Relaxed structures: amorphous Hf87Lu13 oxide

A learned potential made each cell by melting and quenching, and DFT then relaxed it at 0 K.

A cell of the glass, with its volume free (Hf30Lu4O66), relaxed in r2SCAN+rVV10:
100
Lattice="10.6557 0 0 0 10.6557 0 0 0 10.6557" pbc="T T T"
Hf 0.091 0.835 0.221
O 8.468 0.785 0.179
O 5.388 7.463 0.212
O 1.6 9.655 0.223
Hf 5.268 1.096 0.439
O 5.379 4.89 0.517
Hf 3.723 6.232 0.511
Hf 8.417 9.401 0.687
O 6.403 9.88 0.743
Hf 7.172 6.039 0.784
O 10.043 2.664 0.898
O 1.014 4.601 0.945
O 9.067 5.36 0.903
Hf 2.248 3.063 1.444
O 10.035 8.062 1.39
Hf 8.001 2.416 1.567
O 4.254 2.536 1.585
O 1.441 0.936 1.919
O 3.304 4.909 1.919
O 3.4 7.952 1.874
O 7.124 4.155 2.015
O 9.728 10.489 2.024
O 7.599 7.873 2.071
Hf 5.428 8.571 2.06
Hf 2.433 9.775 2.081
O 4.321 10.467 2.235
O 6.482 1.374 2.363
Hf 5.138 4.245 2.612
O 5.688 6.379 2.57
Lu 10.286 4.426 2.668
O 1.29 2.922 3.17
O 9.189 2.498 3.274
Hf 9.754 8.663 3.339
O 1.076 9.475 3.547
Hf 10.581 1.111 3.559
O 6.158 9.346 3.706
O 8.767 5.57 3.755
Hf 5.437 0.6 4.008
O 0.213 7.138 4.03
Hf 7.08 6.611 4.165
O 3.752 4.085 4.276
O 3.577 1.16 4.533
O 6.123 4.735 4.526
O 9.276 10.403 4.53
O 0.672 4.586 4.741
O 8.38 8.055 4.753
Hf 2.114 3.241 5.11
O 3.251 9.209 5.091
O 0.927 1.506 5.295
O 6.216 2.108 5.254
O 5.442 7.082 5.319
Hf 1.533 7.961 5.293
Hf 9.807 5.577 5.513
Hf 4.36 5.353 5.765
O 5.936 10.305 5.91
Hf 2.422 0.276 6.005
Hf 7.938 9.678 5.976
O 9.122 3.747 6.078
Hf 7.185 3.755 6.07
O 7.817 5.916 6.239
O 0.836 9.579 6.162
O 3.124 7.002 6.324
Hf 4.68 8.534 6.497
O 0.452 6.716 6.566
O 2.672 4.527 6.682
O 3.114 2.129 6.815
O 8.625 0.491 7.201
Lu 5.27 1.317 7.244
O 5.459 4.648 7.215
O 9.144 8.668 7.256
O 3.885 10.278 7.387
O 6.529 8.421 7.528
O 6.796 2.756 7.838
Hf 10.407 10.149 7.881
O 1.672 0.392 8.097
Lu 1.88 6.15 8.066
Lu 8.178 6.947 8.135
O 4.125 8.122 8.515
O 1.15 8.477 8.503
Hf 2.597 3.021 8.602
O 0.997 4.237 8.663
Hf 8.156 1.624 8.931
O 6.392 0.275 8.972
O 10.205 1.262 8.987
Hf 2.747 9.627 9.031
O 4.438 2.239 9.254
O 8.792 3.466 9.262
Hf 5.674 4.048 9.272
O 3.621 4.759 9.341
O 10.101 6.389 9.252
O 7.042 5.567 9.441
Hf 5.859 8.977 9.43
O 9.919 9.584 9.89
O 7.706 8.088 9.973
Hf 10.216 4.439 10.103
O 2.11 6.873 10.225
O 1.834 2.135 10.319
Hf 0.358 7.829 10.324
O 4.207 10.185 10.271
O 6.66 2.522 10.517

A cell of the glass, with its volume free (Hf29Lu4O64), relaxed in r2SCAN+rVV10:
97
Lattice="10.591 0 0 0 10.591 0 0 0 10.591" pbc="T T T"
O 3.305 0.306 0.132
O 5.628 7.345 0.128
O 6.369 5.013 0.161
O 9.101 2.957 0.562
Lu 1.41 9.848 0.74
O 0.766 5.345 0.827
Hf 7.075 10.157 0.779
O 0.863 1.627 0.9
Hf 6.97 3.109 0.988
O 8.698 5.708 0.968
Hf 2.973 1.971 1.209
O 4.736 3.179 1.389
Hf 2.386 6.558 1.448
O 3.04 8.426 1.451
O 6.404 1.295 1.603
Hf 6.817 6.575 1.608
O 7.833 8.417 1.584
O 5.287 9.583 1.551
O 0.128 7.962 1.69
O 4.009 5.54 1.838
Hf 9.873 1.802 2.323
Hf 10.204 6.079 2.314
O 8.422 0.178 2.356
O 0.126 10.423 2.516
O 2.699 0.364 2.649
O 6.562 4.686 2.694
O 2.561 3.227 2.857
Hf 9.266 8.972 2.883
O 8.092 2.683 2.998
O 5.698 7.444 3.13
O 10.124 4.207 3.169
O 1.533 6.191 3.298
O 8.483 6.517 3.319
Hf 4.433 9.1 3.326
Hf 4.507 4.139 3.39
Lu 6.864 1.089 3.812
Hf 8.207 4.49 4.017
O 0.376 1.877 4.076
Hf 1.466 10.484 4.107
O 4.936 0.209 4.19
O 2.622 8.738 4.187
Hf 1.248 3.889 4.412
O 5.364 2.664 4.511
O 7.895 8.785 4.472
O 0.046 8.751 4.552
O 3.102 4.431 4.911
O 5.366 5.447 4.963
Hf 6.572 7.144 5.005
O 8.638 0.705 5.088
Hf 1.582 7.299 5.221
O 5.265 8.664 5.399
O 0.521 5.612 5.493
O 9.039 3.562 5.601
O 7.879 5.707 5.604
O 2.404 0.655 5.701
Hf 4.331 1.297 5.886
Hf 9.04 9.437 5.997
Hf 9.923 1.877 6.141
O 1.044 3.045 6.287
O 3.278 6.8 6.288
Hf 4.193 4.972 6.551
O 0.089 10.541 6.575
O 6.044 0.794 6.813
Lu 9.485 5.433 6.907
O 9.425 7.667 6.923
O 3.833 2.937 7.03
O 6.543 7.295 7.121
O 1.419 8.255 7.081
Hf 5.664 9.21 7.304
O 3.877 10.295 7.375
O 7.804 9.725 7.55
Hf 1.887 10.187 7.685
O 8.872 1.838 7.848
O 2.423 5.116 7.819
Hf 2.053 3.195 8.144
Hf 2.658 7.1 8.3
Hf 7.117 1.11 8.548
O 5.016 5.183 8.474
O 4.555 7.962 8.532
O 1.476 1.306 8.564
O 8.277 5.276 8.733
Hf 9.63 8.263 8.835
O 0.148 3.624 8.854
Hf 6.606 6.467 8.991
O 0.098 6.579 9.074
O 2.39 8.878 9.421
O 0.051 9.874 9.525
O 5.907 10.123 9.5
Lu 10.146 1.547 9.629
O 7.949 7.857 9.641
O 6.476 2.569 9.699
O 8.316 0.459 10.082
O 2.975 3.238 10.058
Hf 9.841 4.942 10.054
O 3.024 6.227 10.149
Hf 4.356 4.684 10.436
Hf 4.307 9.077 10.358

A cell of the glass, with its volume free (Hf29Lu4O64), relaxed in r2SCAN+rVV10:
97
Lattice="10.6384 0 0 0 10.6384 0 0 0 10.6384" pbc="T T T"
O 9.305 0.059 0.188
O 3.829 7.497 0.317
O 1.026 8.749 0.546
O 6.776 10.281 0.504
Hf 1.33 3.911 0.593
O 3.443 4.503 0.602
O 9.107 8.263 0.615
O 1.222 6.104 0.707
O 6.095 2.274 0.757
O 7.313 5.892 1.036
Lu 5.129 5.797 1.215
Hf 7.851 1.348 1.285
Hf 2.317 7.583 1.636
O 4.153 0.561 1.675
Hf 4.171 2.754 1.678
Hf 10.334 9.747 1.806
O 10.478 3.728 1.916
Lu 7.306 8.067 1.872
O 2.254 2.837 2.103
Hf 8.934 5.038 2.054
O 5.431 7.443 2.509
O 9.393 0.974 2.555
O 7.908 3.358 2.606
O 5.235 4.224 2.631
O 1.057 0.089 2.952
O 6.778 0.296 3.058
O 2.876 6.122 3.068
O 0.653 8.175 3.058
O 3.279 8.919 3.073
O 8.789 9.132 3.081
O 8.149 6.574 3.226
Lu 0.561 2.183 3.299
O 10.434 5.701 3.499
Hf 4.721 10.516 3.489
O 4.778 1.962 3.695
Hf 6.426 3.291 4.027
Hf 4.354 7.297 4.134
Hf 9.586 7.486 4.286
Hf 8.538 0.234 4.354
Hf 1.636 9.435 4.463
O 3.039 0.363 4.713
Hf 1.411 5.553 4.669
O 1.977 3.346 4.847
O 5.327 8.996 4.801
O 9.862 1.73 5.028
O 2.604 7.478 5.127
O 10.167 9.564 5.071
O 7.304 1.791 5.19
O 4.984 3.812 5.438
O 7.541 4.396 5.406
Hf 3.645 2.266 5.452
O 5.552 6.496 5.522
O 0.36 7.027 5.77
O 10.497 4.366 5.907
O 7.516 9.968 5.851
O 8.37 7.569 5.96
Hf 8.954 3.075 6.201
Hf 6.537 8.202 6.348
O 4.712 0.853 6.634
O 2.316 5.268 6.56
O 1.626 9.365 6.566
Hf 6.151 4.977 6.775
Hf 6.628 0.683 7.078
O 2.464 1.953 7.121
Lu 10.07 8.741 7.126
Hf 1.257 3.58 7.156
Hf 2.325 7.227 7.155
O 3.886 8.549 7.356
O 7.686 2.307 7.589
Hf 2.824 10.546 7.691
O 10.254 2.602 7.793
O 5.152 3.607 7.93
O 6.231 6.771 7.941
O 6.431 9.352 8.105
O 7.701 4.661 8.224
O 8.983 10.385 8.232
O 0.85 7.563 8.467
O 3.649 6.286 8.578
O 1.154 0.126 8.705
O 8.864 7.658 8.838
O 6.196 1.122 9.02
O 1.787 4.165 9.054
Hf 4.755 7.953 9.133
Hf 3.813 4.315 9.244
Hf 10.242 1.232 9.305
Hf 6.82 3.035 9.34
O 3.882 9.911 9.4
Hf 7.612 6.136 9.621
Hf 7.972 9.39 9.667
O 5.799 4.845 10.002
O 3.918 2.295 10.16
Hf 10.58 7.22 10.216
O 8.479 2.433 10.297
O 6.514 7.843 10.286
Hf 4.935 0.558 10.47
O 0.71 2.181 10.56
O 9.449 5.533 10.55

A cell of the glass, with its volume free (Hf29Lu6O67), relaxed in r2SCAN+rVV10:
102
Lattice="10.9756 0 0 0 10.9756 0 0 0 10.9756" pbc="T T T"
Hf 5.426 3.378 0.081
O 4.144 8.026 0.11
O 3.418 3.477 0.165
O 5.016 5.424 0.178
Hf 7.075 0.506 0.306
O 4.905 1.237 0.288
Hf 4.513 9.958 0.253
O 2.507 10.665 0.483
O 9.005 0.231 0.627
Hf 8.41 7.04 0.921
Hf 2.834 1.744 1.029
O 9.548 3.549 0.967
Lu 0.197 4.915 1.29
O 1.077 2.681 1.487
O 8.795 8.856 1.517
O 6.229 10.032 1.518
O 6.394 4.103 1.749
O 0.034 10.137 1.676
O 6.642 7.266 1.947
Hf 5.275 5.867 2.138
O 9.509 5.975 2.149
O 1.66 7.587 2.101
Hf 1.84 9.608 2.229
O 7.375 1.213 2.338
Hf 8.132 3.065 2.261
O 3.948 9.907 2.381
O 3.981 2.385 2.64
Hf 9.158 10.73 2.696
O 1.92 0.693 2.894
O 3.3 5.288 2.853
O 9.794 1.642 3.063
Hf 5.919 9.064 3.234
O 0.324 4.265 3.392
Hf 0.65 2.25 3.528
O 4.59 7.429 3.468
Hf 2.577 7.076 3.766
O 8.34 4.039 3.926
O 5.659 5.045 4.015
O 7.717 10.081 4.006
Lu 3.774 0.635 4.052
Hf 3.966 3.789 4.098
O 2.004 9.087 4.24
O 10.251 9.897 4.326
Hf 9.826 5.237 4.407
O 6.869 7.847 4.734
O 5.241 10.266 4.717
O 2.332 2.758 4.796
O 9.555 7.131 4.881
O 5.03 2.325 5.21
O 1.56 6.174 5.189
O 0.444 1.129 5.301
Hf 5.61 6.495 5.391
Hf 8.723 8.795 5.408
Lu 6.721 0.713 5.583
Hf 0.851 10.096 5.627
O 3.965 7.537 5.934
O 2.827 0.073 5.962
O 3.966 4.869 5.964
O 10.03 4.41 6.166
Hf 1.935 1.919 6.614
O 8.364 10.708 6.659
O 6.405 5.441 6.95
Hf 2.569 6.369 6.899
O 10.455 9.217 6.869
O 6.957 2.461 6.975
Hf 5.217 3.527 7.042
Lu 4.046 9.493 7.045
O 7.789 8.125 7.151
O 5.781 10.738 7.227
O 1.898 8.356 7.277
O 0.913 0.314 7.636
O 1.138 3.43 7.577
O 3.578 2.586 7.694
O 9.675 6.52 7.891
Hf 9.764 0.2 8.107
Hf 10.456 4.551 8.07
O 1.055 6.038 8.215
Hf 7.735 6.375 8.199
O 5.488 8.135 8.238
Hf 7.054 9.695 8.305
Hf 0.097 7.878 8.366
O 9.771 2.313 8.563
O 3.693 5.724 8.614
Hf 7.714 2.679 8.812
O 8.485 4.543 8.808
O 7.859 0.637 9.099
O 5.766 3.577 9.058
O 9.143 9.417 9.061
O 3.645 10.154 9.115
Lu 2.456 3.889 9.263
Hf 1.818 10.763 9.47
Hf 4.943 6.883 9.743
O 10.762 0.197 9.927
O 0.907 8.953 9.889
O 1.891 1.757 10.035
O 7.084 6.8 10.044
O 0.452 4.239 10.113
O 6.242 9.958 10.12
O 9.922 7.376 10.563
Lu 10.703 2.215 10.701
O 7.32 2.51 10.859
Hf 10.085 9.446 10.938

A cell of the glass, with its volume free (Hf30Lu4O66), relaxed in r2SCAN+rVV10:
100
Lattice="10.8052 0 0 0 10.8052 0 0 0 10.8052" pbc="T T T"
O 7.234 4.768 0.137
O 7.975 10.372 0.135
O 2.719 7.809 0.21
Lu 2.099 9.846 0.16
O 5.965 2.447 0.415
O 3.2 2.631 0.434
O 0.306 3.903 0.562
O 10.121 6.615 0.605
O 4.246 0.248 0.692
O 5.387 7.2 0.948
O 2.988 5.288 1.197
O 10.017 0.64 1.363
O 8.467 8.283 1.517
Hf 6.826 3.471 1.893
Hf 3.453 7.052 1.886
Lu 10.209 2.609 2.01
O 6.328 9.519 2.021
O 2 0.084 2.072
O 8.825 4.306 2.056
Hf 3.362 1.626 2.168
Hf 8.506 10.323 2.242
O 7.906 1.717 2.479
Hf 10.198 7.327 2.489
Hf 6.793 7.371 2.517
O 6.207 5.424 2.703
O 1.48 7.582 2.717
O 4.878 3.095 2.765
O 1.681 2.636 2.939
O 3.75 8.854 3.043
O 10.221 9.312 3.056
O 8.457 6.703 3.356
O 4.4 0.808 3.748
O 3.615 5.947 3.697
Lu 1.571 9.55 3.667
O 10.685 5.731 3.785
Hf 5.299 9.81 3.848
O 9.889 2.803 4.128
Hf 4.99 4.576 4.14
O 7.553 10.548 4.065
O 7.165 3.645 4.202
Hf 8.845 4.948 4.316
O 6.077 7.938 4.309
Hf 7.884 1.731 4.593
Lu 1.768 6.383 4.625
Hf 1.026 2.872 4.827
O 1.574 8.277 5.483
O 2.282 1.512 5.556
O 1.648 4.549 5.581
O 4.381 9.994 5.727
Hf 4.427 1.375 5.765
O 4.371 3.393 5.838
O 5.446 5.592 5.801
O 8.04 6.4 5.835
O 6.406 1.365 5.87
O 9.748 9.374 5.95
O 9.121 1.271 6.132
O 9.311 4.184 6.177
Hf 6.208 7.419 6.327
O 0.534 2.843 6.887
O 6.865 9.168 6.934
Hf 0.345 8.566 7.047
Hf 8.412 10.295 7.028
O 1.524 10.334 7.077
O 10.712 6.502 7.207
O 3.024 5.646 7.399
O 4.43 7.748 7.369
Hf 4.781 4.691 7.5
Hf 8.683 5.571 7.522
Hf 3.505 9.569 7.541
Hf 1.171 4.786 7.641
O 3.846 0.888 7.678
Hf 9.462 2.588 7.674
Hf 1.718 1.392 7.753
O 6.565 6.054 7.972
O 7.799 3.722 8.178
O 1.937 8.39 8.392
O 9.438 9.323 8.546
O 8.286 1.022 8.555
O 5.217 3.045 8.672
O 2.371 3.259 8.719
O 10.762 1.366 8.786
O 10.195 4.349 8.754
Hf 3.175 7.049 9.136
O 5.913 0.568 9.465
Hf 7.003 2.371 9.524
O 4.591 5.601 9.501
O 1.623 5.757 9.461
O 8.62 6.371 9.466
O 4.264 9.193 9.47
O 2.341 0.582 9.568
Hf 4.128 1.584 9.774
Hf 6.382 6.323 10.02
O 6.999 8.251 9.973
Hf 9.652 0.447 10.19
Hf 9.086 8.223 10.322
O 8.855 2.589 10.576
Hf 2.106 4.223 10.683
Hf 9.366 4.767 10.707
O 10.713 9.472 10.686
Hf 5.823 9.822 10.718
